Relaxed crystal structures

Na6TlTe2 (P3m1), relaxed in r2SCAN+rVV10:
{"group": "P3m1", "cell": {"a": 10.106, "c": 12.613}, "sites": [["Tl", "1a", 0, 0, 0.161], ["Tl", "3d", 0.8937, 0.1063, 0.952], ["Te", "3d", 0.4944, 0.5056, 0.2548], ["Te", "1b", "1/3", "2/3", 0.9335], ["Te", "3d", 0.1637, 0.8363, 0.5922], ["Te", "1c", "2/3", "1/3", 0.5832], ["Na", "3d", 0.5264, 0.4736, -0.0202], ["Na", "3d", 0.821, 0.179, 0.1808], ["Na", "3d", 0.1486, 0.8514, 0.3512], ["Na", "1c", "2/3", "1/3", 0.3413], ["Na", "3d", 0.4977, 0.5023, 0.5038], ["Na", "3d", 0.8209, 0.1791, 0.6877], ["Na", "1b", "1/3", "2/3", 0.6651], ["Na", "3d", 0.1775, 0.8225, 0.8288], ["Na", "1a", 0, 0, 0.7074], ["Na", "3d", 0.1967, 0.8033, 0.1039]]}
